Relaxed structures from a DFT study of interstitial H near the interface of SiO2 on Si(001) under 1.5% biaxial compression

They can include metastable forms and reference structures, such as a clean host or a free molecule. Learned potentials proposed many of the starting structures, and made any amorphous part.

A periodic cell (H7O69Si133, net moment 1 μB), relaxed in r2SCAN:
209
Lattice="10.7253 0 0 0 10.7253 0 0.5164 0.1638 30.357" pbc="T T T"
O 2.768 8.07 0.132
O 8.184 2.672 0.222
Si 4.351 4.032 0.609
Si 1.62 6.985 0.592
Si 3.885 9.184 0.605
Si 1.266 1.303 0.712
Si 7.141 1.522 0.772
Si 9.298 3.735 0.806
Si 7.321 7.262 0.77
Si 8.991 8.961 0.767
Si 2.77 5.311 1.837
Si 2.802 0.055 1.957
Si 8.206 5.446 1.976
Si 0.091 8.084 1.982
Si 5.482 8.091 1.963
Si 5.595 2.723 2.065
Si 8.178 10.684 2.133
Si 10.755 2.59 2.192
Si 1.465 4.031 3.348
Si 4.146 6.647 3.276
Si 1.448 9.435 3.346
Si 4.164 1.371 3.357
Si 6.892 4.1 3.41
Si 9.566 6.699 3.413
Si 6.729 9.421 3.446
Si 9.488 1.253 3.559
Si 2.812 2.702 4.735
Si 5.479 5.381 4.745
Si 2.799 8.027 4.658
Si 8.148 8.052 4.745
Si 5.443 0.047 4.814
Si 8.172 2.713 4.803
Si 0.16 5.359 4.782
Si 0.163 10.679 4.848
Si 1.48 1.363 6.15
Si 4.145 4.042 6.128
Si 1.489 6.729 6.128
Si 6.809 6.721 6.136
Si 4.081 9.379 6.106
Si 6.8 1.404 6.161
Si 9.533 4.03 6.168
Si 9.488 9.371 6.166
Si 8.178 0.067 7.494
Si 0.139 2.682 7.539
Si 5.473 2.722 7.534
Si 2.817 5.382 7.514
Si 8.17 5.377 7.515
Si 5.424 8.049 7.48
Si 10.842 8.03 7.522
Si 2.788 10.724 7.517
H 7.911 8.302 8.02
Si 6.888 9.327 8.8
Si 4.162 1.328 8.87
Si 9.515 1.353 8.927
Si 1.512 4.002 8.894
Si 6.846 4.033 8.908
Si 4.149 6.711 8.919
Si 9.543 6.666 8.911
Si 1.452 9.379 8.897
Si 2.854 2.665 10.277
Si 8.171 2.692 10.307
Si 10.893 5.315 10.267
Si 5.515 5.371 10.284
Si 8.196 7.996 10.279
Si 2.799 8.057 10.287
Si 5.496 10.743 10.255
Si 10.854 10.713 10.287
Si 1.499 1.332 11.641
Si 1.489 6.657 11.648
Si 4.146 9.434 11.637
Si 9.488 9.362 11.637
Si 6.781 1.366 11.668
Si 4.189 4.019 11.663
Si 9.548 4.017 11.674
Si 6.855 6.697 11.679
Si 10.901 2.661 13.017
Si 2.876 5.362 13.043
Si 10.798 7.952 12.969
Si 5.504 8.094 12.968
Si 8.091 10.676 12.967
Si 5.486 2.723 13.126
Si 8.211 5.357 13.062
Si 2.823 10.757 13.071
Si 9.456 1.287 14.245
Si 1.423 9.287 14.264
Si 1.553 3.985 14.398
Si 4.235 6.778 14.373
Si 6.791 9.372 14.432
Si 4.145 1.375 14.529
Si 6.875 4.089 14.498
Si 9.52 6.686 14.486
Si 10.741 10.577 15.558
Si 8.246 2.631 15.719
Si 2.784 8.06 15.679
Si 10.942 5.317 15.76
Si 5.714 5.673 15.828
Si 8.152 8.06 15.831
Si 3.02 2.908 15.933
Si 5.494 10.729 15.858
O 1.088 0.869 16.27
Si 9.958 3.602 16.968
Si 4.188 4.543 17.047
Si 7.147 1.127 17.128
Si 1.781 6.476 17.061
Si 3.92 9.496 17.093
Si 9.296 9.6 17.106
Si 0.822 1.973 17.427
O 2.339 2.564 17.449
Si 6.821 7.023 17.471
O 2.995 5.527 17.602
O 8.232 10.732 17.639
H 3.002 10.432 17.797
H 9.569 3.976 18.335
O 4.95 3.952 18.355
O 1.121 7.126 18.396
O 6.637 1.924 18.457
O 9.862 8.866 18.459
Si 5.272 8.405 18.608
O 11.003 1.18 18.729
Si 6.22 3.335 19.12
O 7.48 4.359 19.148
O 9.469 6.304 19.159
Si 10.506 7.554 19.169
Si 7.891 5.926 19.349
O 5.879 9.68 19.475
O 4.652 7.383 19.747
Si 10.72 1.221 20.317
O 5.751 3.084 20.628
O 9.139 1.16 20.711
O 10.93 7.968 20.671
O 0.609 2.599 20.854
O 7.623 6.255 20.933
O 0.693 10.617 20.935
O 4.512 0.788 20.982
Si 5.519 10.253 20.954
O 3.172 2.995 21.27
Si 4.453 7.524 21.356
Si 4.612 2.328 21.48
Si 10.78 9.284 21.597
O 6.878 10.757 21.64
O 1.437 4.912 21.737
O 2.934 7.143 21.733
Si 1.681 3.299 21.823
O 4.805 9.051 21.774
O 9.187 9.516 21.815
Si 8.447 0.229 21.855
O 5.411 6.532 22.187
Si 6.923 6.011 22.38
Si 2.24 5.992 22.627
O 6.931 4.456 22.846
O 5.116 2.475 23.016
O 0.788 9.073 23.007
O 8.661 0.886 23.31
O 1.419 2.69 23.294
O 3.386 5.15 23.4
O 7.607 6.87 23.573
Si 6.135 3.439 23.834
O 1.313 6.637 23.774
H 1.878 3.054 24.058
Si 0.652 8.035 24.23
O 9.842 7.743 24.549
O 7.136 2.509 24.686
Si 7.989 1.14 24.751
O 5.305 4.323 24.909
Si 3.855 5.021 24.931
Si 8.436 7.104 24.941
O 7.045 10.606 25.171
O 1.353 8.659 25.519
O 2.729 4.06 25.599
O 3.937 6.462 25.64
O 8.618 5.691 25.727
O 9.19 1.332 25.812
O 7.747 8.162 25.954
O 5.258 8.744 26.036
Si 6.737 9.396 26.208
H 2.826 10.553 26.306
O 0.729 2.61 26.463
Si 4.398 7.555 26.741
Si 2.083 9.376 26.764
Si 9.962 2.172 26.944
Si 2.011 3.473 26.918
Si 8.823 5.125 27.232
O 9.151 3.539 27.25
O 3.1 8.263 27.39
O 3.057 2.505 27.674
O 5.176 4.101 27.715
O 6.87 9.996 27.713
O 1.639 4.708 27.884
O 10.043 5.952 27.933
O 5.257 6.77 27.871
O 0.988 9.828 27.86
O 5.353 1.407 28.016
O 7.473 5.351 28.078
O 10.108 1.2 28.232
Si 4.512 2.746 28.324
Si 5.904 5.388 28.406
Si 6.095 0.19 28.794
Si 0.568 5.45 28.839
Si 10.799 10.626 28.918
O 9.712 9.6 29.546
O 1.335 6.647 29.601
O 5.019 10.003 29.592
H 7.559 7.197 29.692
O 7.128 0.861 29.827
O 4.393 3.012 29.918
O 10.722 4.38 29.897
O 5.684 5.276 30.016
H 2.284 2.45 30.107
O 0.94 0.361 30.198

A periodic cell (H7O69Si133, net moment 1 μB), relaxed in r2SCAN:
209
Lattice="10.7253 0 0 0 10.7253 0 0.5164 0.1638 30.357" pbc="T T T"
O 2.793 8.045 0.124
O 8.207 2.646 0.216
Si 4.37 4.015 0.605
Si 1.643 6.964 0.586
Si 3.909 9.161 0.595
Si 1.284 1.28 0.707
Si 7.162 1.497 0.763
Si 9.321 3.709 0.799
Si 7.347 7.234 0.765
Si 9.014 8.936 0.762
Si 2.789 5.29 1.834
Si 2.829 0.034 1.944
Si 8.228 5.415 1.971
Si 0.118 8.063 1.975
Si 5.506 8.065 1.952
Si 5.614 2.696 2.052
Si 8.199 10.658 2.125
Si 0.052 2.569 2.188
Si 1.487 4.008 3.347
Si 4.172 6.624 3.266
Si 1.487 9.411 3.335
Si 4.183 1.349 3.351
Si 6.916 4.058 3.4
Si 9.593 6.67 3.398
Si 6.751 9.396 3.437
Si 9.511 1.225 3.551
Si 2.832 2.679 4.736
Si 5.497 5.338 4.722
Si 2.835 8.005 4.656
Si 8.175 8.021 4.722
Si 8.19 2.674 4.803
Si 0.181 5.335 4.779
Si 0.203 10.66 4.826
Si 5.464 10.747 4.803
Si 4.169 4.017 6.129
Si 1.522 6.704 6.117
Si 6.843 6.665 6.098
Si 9.54 9.332 6.125
Si 4.121 9.356 6.109
Si 1.502 1.338 6.152
Si 6.822 1.356 6.166
Si 9.554 3.994 6.158
Si 5.468 7.979 7.442
Si 0.151 2.658 7.543
Si 5.501 2.698 7.533
Si 8.189 5.342 7.498
Si 2.838 5.365 7.516
Si 0.15 8.006 7.505
Si 2.81 10.696 7.518
Si 8.244 10.738 7.458
Si 7.054 9.151 8.636
Si 9.512 1.333 8.929
Si 4.098 1.39 8.861
Si 1.491 4.018 8.897
Si 6.849 4.031 8.908
Si 9.565 6.641 8.877
Si 4.162 6.708 8.919
Si 1.451 9.374 8.895
H 6.217 10.068 9.673
Si 8.225 7.964 10.223
Si 2.815 2.7 10.289
Si 8.165 2.69 10.304
Si 10.881 5.323 10.267
Si 5.511 5.368 10.287
Si 2.799 8.061 10.281
Si 10.853 10.713 10.29
Si 5.223 0.298 10.525
Si 1.476 6.676 11.646
Si 9.459 9.367 11.61
Si 1.478 1.344 11.651
Si 4.173 4.036 11.674
Si 9.528 4.031 11.676
Si 6.85 6.719 11.651
Si 4.056 9.439 11.719
Si 6.774 1.465 11.758
Si 10.878 2.676 13.022
Si 2.858 5.384 13.046
Si 10.771 7.973 12.959
Si 5.502 8.112 12.961
Si 8.068 10.682 12.962
Si 8.184 5.379 13.057
Si 2.757 10.775 13.128
Si 5.464 2.788 13.185
Si 9.427 1.302 14.246
Si 1.362 9.3 14.296
Si 1.536 4.002 14.401
Si 4.221 6.803 14.371
Si 6.771 9.391 14.438
Si 4.119 1.397 14.548
Si 6.854 4.144 14.535
Si 9.499 6.704 14.48
Si 10.697 10.6 15.583
Si 8.22 2.652 15.722
Si 2.763 8.079 15.676
Si 10.919 5.335 15.757
Si 8.141 8.084 15.832
Si 3.003 2.934 15.946
Si 5.691 5.718 15.854
Si 5.467 10.745 15.864
O 1.064 0.891 16.269
Si 9.938 3.619 16.966
Si 7.113 1.15 17.132
Si 4.163 4.575 17.063
Si 1.756 6.499 17.056
Si 3.896 9.509 17.101
Si 9.26 9.629 17.128
Si 0.802 1.993 17.43
O 2.318 2.583 17.458
Si 6.811 7.059 17.482
O 2.961 5.549 17.616
O 8.187 10.753 17.659
H 2.978 10.446 17.803
H 9.546 3.994 18.333
O 4.919 3.989 18.375
O 1.092 7.169 18.378
O 6.596 1.951 18.454
O 9.818 8.889 18.481
Si 5.259 8.428 18.617
O 10.983 1.195 18.729
Si 6.193 3.361 19.126
O 7.458 4.378 19.144
O 9.456 6.317 19.157
Si 10.483 7.576 19.169
Si 7.877 5.943 19.349
O 5.858 9.706 19.483
O 4.655 7.397 19.757
Si 10.707 1.233 20.318
O 5.736 3.102 20.637
O 9.127 1.17 20.713
O 10.92 7.979 20.671
O 0.596 2.61 20.855
O 7.618 6.264 20.935
O 0.682 10.629 20.933
O 4.5 0.802 20.999
Si 5.507 10.268 20.967
O 3.16 3.005 21.279
Si 4.455 7.534 21.367
Si 4.601 2.342 21.49
Si 10.772 9.294 21.596
O 6.87 10.769 21.649
O 1.428 4.922 21.739
O 2.936 7.147 21.737
Si 1.668 3.309 21.826
O 4.8 9.061 21.787
O 9.18 9.526 21.819
Si 8.439 0.239 21.859
O 5.415 6.545 22.202
Si 6.926 6.017 22.385
Si 2.238 5.997 22.628
O 6.934 4.46 22.848
O 5.109 2.488 23.025
O 0.786 9.082 23.003
O 8.66 0.896 23.312
O 1.401 2.701 23.298
O 3.383 5.152 23.4
O 7.627 6.868 23.572
Si 6.137 3.446 23.839
O 1.314 6.645 23.774
H 1.871 3.056 24.059
Si 0.66 8.047 24.23
O 9.854 7.759 24.565
O 7.131 2.509 24.692
Si 7.986 1.14 24.753
O 5.311 4.336 24.911
Si 3.854 5.019 24.93
Si 8.451 7.103 24.942
O 7.045 10.599 25.163
O 1.38 8.673 25.507
O 2.736 4.042 25.591
O 3.925 6.457 25.646
O 8.642 5.688 25.725
O 9.186 1.326 25.816
O 7.748 8.152 25.953
O 5.261 8.734 26.032
Si 6.74 9.387 26.2
H 2.847 10.558 26.319
O 0.737 2.59 26.461
Si 4.4 7.548 26.743
Si 2.099 9.38 26.764
Si 9.968 2.161 26.945
Si 2.019 3.456 26.911
Si 8.835 5.119 27.229
O 9.166 3.534 27.251
O 3.107 8.263 27.394
O 3.066 2.492 27.67
O 5.184 4.089 27.711
O 6.882 9.986 27.703
O 1.645 4.696 27.871
O 10.051 5.944 27.942
O 5.261 6.759 27.869
O 0.994 9.824 27.852
O 5.364 1.395 28.013
O 7.48 5.343 28.066
O 10.112 1.189 28.233
Si 4.521 2.734 28.319
Si 5.912 5.377 28.399
Si 6.108 0.176 28.786
Si 0.582 5.434 28.835
Si 10.806 10.614 28.915
O 9.726 9.581 29.541
O 1.355 6.626 29.597
O 5.036 9.984 29.581
H 7.589 7.167 29.687
O 7.146 0.841 29.817
O 4.403 2.999 29.913
O 10.744 4.357 29.892
O 5.699 5.261 30.011
H 2.301 2.425 30.099
O 0.947 0.344 30.198

A periodic cell (H7O69Si133, charge -1), relaxed in r2SCAN:
209
Lattice="10.7253 0 0 0 10.7253 0 0.5164 0.1638 30.357" pbc="T T T"
O 2.801 8.036 0.114
O 8.216 2.634 0.21
Si 4.378 4.006 0.615
Si 1.653 6.957 0.594
Si 3.917 9.15 0.6
Si 1.297 1.276 0.715
Si 7.17 1.489 0.769
Si 9.326 3.698 0.806
Si 7.357 7.228 0.773
Si 9.023 8.929 0.772
Si 2.797 5.281 1.841
Si 2.842 0.024 1.946
Si 8.237 5.406 1.977
Si 0.128 8.055 1.983
Si 5.513 8.055 1.957
Si 5.624 2.683 2.057
Si 8.206 10.651 2.131
Si 0.057 2.558 2.194
Si 4.18 6.614 3.272
Si 1.501 9.401 3.339
Si 4.192 1.338 3.359
Si 1.494 3.998 3.353
Si 6.927 4.044 3.403
Si 9.601 6.662 3.403
Si 6.76 9.384 3.442
Si 9.518 1.216 3.56
Si 2.841 2.669 4.741
Si 5.507 5.326 4.723
Si 2.845 7.996 4.662
Si 8.184 8.011 4.725
Si 8.197 2.665 4.808
Si 0.187 5.327 4.786
Si 0.212 10.647 4.83
Si 5.472 10.736 4.812
Si 4.173 4.011 6.133
Si 1.527 6.7 6.123
Si 6.845 6.66 6.1
Si 4.123 9.348 6.119
Si 9.54 9.327 6.131
Si 1.508 1.333 6.157
Si 6.827 1.353 6.174
Si 9.556 3.988 6.167
Si 5.478 7.967 7.435
Si 0.155 2.651 7.546
Si 5.501 2.688 7.535
Si 8.191 5.341 7.502
Si 2.845 5.361 7.516
Si 0.149 8 7.506
Si 2.82 10.695 7.519
Si 8.253 10.73 7.453
Si 7.07 9.134 8.612
Si 9.508 1.333 8.927
Si 4.097 1.391 8.869
Si 1.494 4.016 8.901
Si 6.849 4.026 8.908
Si 9.555 6.649 8.881
Si 4.162 6.711 8.916
Si 1.456 9.371 8.892
H 6.206 10.066 9.644
Si 8.218 7.971 10.218
Si 2.817 2.698 10.291
Si 8.164 2.687 10.305
Si 10.877 5.327 10.261
Si 5.509 5.372 10.285
Si 2.803 8.062 10.28
Si 10.849 10.712 10.286
Si 5.222 0.3 10.528
Si 1.474 1.346 11.648
Si 1.474 6.681 11.641
Si 6.846 6.728 11.649
Si 9.45 9.371 11.609
Si 4.169 4.038 11.672
Si 9.52 4.035 11.671
Si 4.05 9.45 11.716
Si 6.764 1.466 11.755
Si 10.869 2.678 13.013
Si 2.855 5.391 13.039
Si 8.179 5.384 13.05
Si 10.766 7.977 12.953
Si 5.493 8.115 12.953
Si 8.066 10.689 12.957
Si 2.754 10.778 13.12
Si 5.463 2.785 13.174
Si 9.418 1.311 14.245
Si 1.35 9.31 14.292
Si 1.527 4.008 14.39
Si 4.209 6.816 14.367
Si 6.76 9.399 14.429
Si 4.111 1.404 14.54
Si 6.844 4.15 14.527
Si 9.489 6.712 14.474
Si 10.683 10.605 15.579
Si 8.209 2.661 15.718
Si 10.912 5.342 15.747
Si 2.75 8.091 15.673
Si 5.686 5.729 15.843
Si 8.131 8.094 15.824
Si 2.996 2.943 15.936
Si 5.458 10.754 15.86
O 1.054 0.884 16.28
Si 9.93 3.627 16.958
Si 4.155 4.588 17.049
Si 1.749 6.505 17.045
Si 7.103 1.158 17.127
Si 3.888 9.516 17.099
Si 9.244 9.639 17.122
Si 0.794 2.003 17.422
O 2.31 2.592 17.452
Si 6.799 7.07 17.474
O 2.954 5.558 17.615
O 8.175 10.762 17.669
H 2.977 10.449 17.819
H 9.547 4.002 18.329
O 4.907 3.998 18.368
O 1.083 7.169 18.375
O 6.585 1.956 18.456
O 9.809 8.899 18.478
Si 5.254 8.433 18.612
O 10.983 1.218 18.737
Si 6.18 3.37 19.115
O 7.447 4.386 19.145
O 9.445 6.325 19.157
Si 10.473 7.582 19.156
Si 7.863 5.953 19.336
O 5.853 9.709 19.49
O 4.657 7.404 19.766
Si 10.696 1.242 20.318
O 5.72 3.116 20.63
O 9.115 1.173 20.712
O 10.913 7.983 20.662
O 0.576 2.614 20.882
O 7.608 6.27 20.929
O 0.669 10.636 20.934
O 4.493 0.808 20.999
Si 5.499 10.274 20.967
O 3.147 3.004 21.286
Si 4.457 7.542 21.371
Si 4.594 2.35 21.485
Si 10.761 9.296 21.586
O 2.938 7.149 21.744
O 6.859 10.775 21.659
Si 1.658 3.312 21.839
O 1.422 4.926 21.75
O 4.79 9.072 21.794
O 9.169 9.525 21.813
Si 8.431 0.24 21.856
O 5.417 6.562 22.219
Si 6.929 6.024 22.381
Si 2.239 6.001 22.633
O 6.932 4.466 22.847
O 5.106 2.494 23.02
O 0.776 9.082 22.994
O 8.662 0.892 23.312
O 1.399 2.711 23.316
O 3.382 5.152 23.403
O 7.648 6.867 23.565
Si 6.136 3.448 23.834
O 1.317 6.651 23.781
H 1.874 3.071 24.072
Si 0.666 8.057 24.228
O 9.864 7.769 24.583
O 7.13 2.507 24.683
Si 7.986 1.139 24.752
O 5.312 4.335 24.911
Si 3.855 5.017 24.933
Si 8.46 7.103 24.943
O 7.045 10.597 25.163
O 1.402 8.698 25.489
O 2.738 4.04 25.593
O 3.927 6.456 25.645
O 8.654 5.688 25.723
O 9.187 1.328 25.812
O 7.746 8.148 25.948
O 5.261 8.731 26.037
Si 6.741 9.386 26.202
H 2.867 10.562 26.341
O 0.743 2.583 26.464
Si 4.402 7.543 26.748
Si 2.107 9.384 26.766
Si 9.972 2.157 26.946
Si 2.024 3.451 26.917
O 9.17 3.531 27.244
Si 8.844 5.118 27.23
O 3.105 8.256 27.392
O 3.075 2.487 27.667
O 5.192 4.081 27.708
O 6.89 9.984 27.702
O 0.988 9.822 27.839
O 1.649 4.691 27.872
O 10.06 5.939 27.941
O 5.262 6.75 27.869
O 5.368 1.385 28.013
O 7.483 5.342 28.055
O 10.111 1.181 28.229
Si 4.53 2.727 28.323
Si 5.917 5.369 28.403
Si 6.114 0.168 28.793
Si 0.587 5.427 28.844
Si 10.812 10.61 28.918
O 9.737 9.577 29.546
O 1.363 6.619 29.599
O 5.045 9.969 29.578
H 7.599 7.16 29.694
O 7.156 0.836 29.814
O 4.414 2.993 29.913
O 10.743 4.345 29.888
O 5.708 5.249 30.01
H 2.312 2.428 30.113
O 0.97 0.347 30.18

A periodic cell (H7O69Si133, charge -1), relaxed in r2SCAN:
209
Lattice="10.7253 0 0 0 10.7253 0 0.5164 0.1638 30.357" pbc="T T T"
O 2.784 8.066 0.132
O 8.191 2.673 0.224
Si 4.367 4.035 0.622
Si 1.636 6.986 0.606
Si 3.896 9.183 0.619
Si 1.278 1.298 0.719
Si 7.15 1.525 0.786
Si 9.305 3.733 0.817
Si 7.34 7.262 0.777
Si 9.009 8.962 0.775
Si 2.785 5.31 1.847
Si 2.807 0.051 1.97
Si 8.215 5.444 1.99
Si 0.11 8.089 1.992
Si 5.499 8.091 1.968
Si 5.606 2.729 2.081
Si 8.192 10.684 2.137
Si 10.761 2.582 2.194
Si 1.476 4.022 3.347
Si 4.16 6.653 3.285
Si 4.169 1.371 3.363
Si 6.9 4.105 3.435
Si 9.582 6.701 3.414
Si 1.458 9.436 3.373
Si 6.746 9.422 3.452
Si 9.49 1.257 3.57
Si 2.82 2.7 4.745
Si 2.819 8.025 4.678
Si 8.175 8.057 4.749
Si 5.457 0.05 4.808
Si 8.166 2.701 4.824
Si 0.176 5.356 4.772
Si 5.487 5.394 4.769
Si 0.16 10.685 4.864
Si 4.158 4.038 6.141
Si 1.501 6.713 6.127
Si 4.129 9.372 6.112
Si 1.491 1.358 6.165
Si 6.812 1.365 6.185
Si 9.546 4.032 6.153
Si 6.84 6.73 6.152
Si 9.505 9.362 6.19
Si 0.147 2.706 7.535
Si 5.485 2.712 7.539
Si 2.832 5.382 7.523
Si 8.19 5.37 7.517
Si 0.147 8.031 7.527
Si 5.489 8.074 7.522
Si 2.832 10.722 7.511
Si 8.183 10.743 7.549
Si 4.138 1.364 8.888
Si 9.483 1.417 8.898
Si 1.503 4.022 8.904
Si 6.84 4.046 8.91
Si 4.173 6.715 8.919
Si 9.536 6.695 8.901
Si 1.525 9.353 8.87
Si 6.821 9.415 8.912
H 9.699 9.595 9.037
Si 10.661 10.528 10.085
Si 8.159 8.025 10.241
Si 2.781 2.64 10.298
Si 8.164 2.723 10.31
Si 10.868 5.338 10.262
Si 5.495 5.356 10.29
Si 2.833 8.058 10.291
Si 5.466 10.77 10.263
Si 1.381 1.224 11.556
Si 1.484 6.671 11.639
Si 6.781 1.377 11.672
Si 4.153 3.996 11.651
Si 9.547 4.029 11.682
Si 6.849 6.699 11.654
Si 9.441 9.321 11.672
Si 4.137 9.451 11.659
Si 10.909 2.634 12.978
Si 2.861 5.359 13.032
Si 10.789 7.952 12.98
Si 5.502 8.096 12.96
Si 8.079 10.677 12.982
Si 2.777 10.78 13.044
Si 5.469 2.722 13.121
Si 8.197 5.367 13.054
Si 9.45 1.301 14.237
Si 1.414 9.296 14.259
Si 1.532 3.975 14.377
Si 4.22 6.784 14.36
Si 6.771 9.376 14.438
Si 4.121 1.366 14.516
Si 6.862 4.092 14.486
Si 9.512 6.679 14.487
Si 10.727 10.582 15.548
Si 8.229 2.634 15.712
Si 2.77 8.062 15.673
Si 10.931 5.306 15.753
Si 5.698 5.675 15.815
Si 8.144 8.063 15.824
Si 3.007 2.911 15.914
Si 5.469 10.73 15.861
O 1.08 0.853 16.285
Si 9.943 3.599 16.963
Si 4.174 4.544 17.031
Si 1.769 6.471 17.046
Si 7.131 1.127 17.119
Si 3.902 9.491 17.099
Si 9.282 9.604 17.094
Si 0.812 1.978 17.418
O 2.327 2.572 17.439
Si 6.807 7.025 17.458
O 2.986 5.528 17.601
O 8.22 10.736 17.639
H 2.984 10.414 17.823
O 4.936 3.951 18.343
H 9.567 3.968 18.337
O 1.11 7.122 18.387
O 6.629 1.923 18.459
O 9.854 8.875 18.455
Si 5.265 8.402 18.602
O 11.003 1.2 18.738
Si 6.208 3.338 19.105
O 7.467 4.363 19.145
O 9.455 6.31 19.155
Si 10.496 7.557 19.151
Si 7.875 5.933 19.332
O 5.876 9.675 19.479
O 4.66 7.382 19.759
Si 10.711 1.227 20.317
O 5.738 3.096 20.62
O 9.13 1.162 20.713
O 10.923 7.966 20.659
O 0.593 2.597 20.884
O 7.612 6.26 20.923
Si 5.512 10.256 20.949
O 0.681 10.619 20.932
O 4.508 0.794 20.978
O 3.163 2.993 21.277
Si 4.456 7.531 21.362
Si 4.609 2.334 21.472
Si 10.768 9.28 21.58
O 6.869 10.762 21.645
O 1.434 4.912 21.746
O 2.938 7.143 21.742
Si 1.676 3.3 21.836
O 4.794 9.062 21.779
O 9.175 9.511 21.804
Si 8.439 0.226 21.851
O 5.417 6.554 22.212
Si 6.93 6.022 22.376
Si 2.239 5.994 22.631
O 6.932 4.465 22.844
O 5.117 2.481 23.009
O 0.776 9.071 22.993
O 8.662 0.873 23.312
O 1.425 2.701 23.315
O 3.384 5.154 23.408
O 7.64 6.871 23.564
Si 6.137 3.444 23.826
O 1.308 6.641 23.774
H 1.889 3.07 24.073
Si 0.659 8.047 24.226
O 9.856 7.766 24.584
Si 7.993 1.143 24.75
O 7.14 2.511 24.674
O 5.308 4.322 24.908
Si 3.861 5.024 24.936
Si 8.447 7.111 24.944
O 7.047 10.613 25.183
O 1.395 8.685 25.489
O 2.736 4.065 25.609
O 3.948 6.466 25.643
O 8.633 5.698 25.729
O 9.198 1.345 25.804
O 7.738 8.162 25.951
O 5.255 8.753 26.049
Si 6.737 9.401 26.219
H 2.85 10.561 26.334
O 0.739 2.613 26.471
Si 4.401 7.557 26.75
Si 2.094 9.383 26.763
Si 9.969 2.176 26.945
Si 2.019 3.477 26.931
O 9.159 3.545 27.248
Si 8.834 5.132 27.235
O 3.096 8.258 27.392
O 3.068 2.51 27.68
O 5.186 4.105 27.716
O 6.876 9.998 27.723
O 0.972 9.825 27.833
O 1.645 4.713 27.892
O 10.055 5.957 27.936
O 5.262 6.772 27.876
O 5.362 1.409 28.017
O 7.481 5.359 28.072
O 10.106 1.197 28.226
Si 4.525 2.75 28.332
Si 5.914 5.391 28.413
Si 6.1 0.194 28.807
Si 0.575 5.454 28.853
Si 10.807 10.626 28.913
O 1.345 6.649 29.611
O 9.727 9.604 29.55
O 5.021 10.008 29.598
H 7.58 7.198 29.698
O 7.131 0.87 29.833
O 4.412 3.016 29.923
O 10.721 4.38 29.898
O 5.699 5.277 30.019
H 2.307 2.459 30.132
O 0.977 0.367 30.165
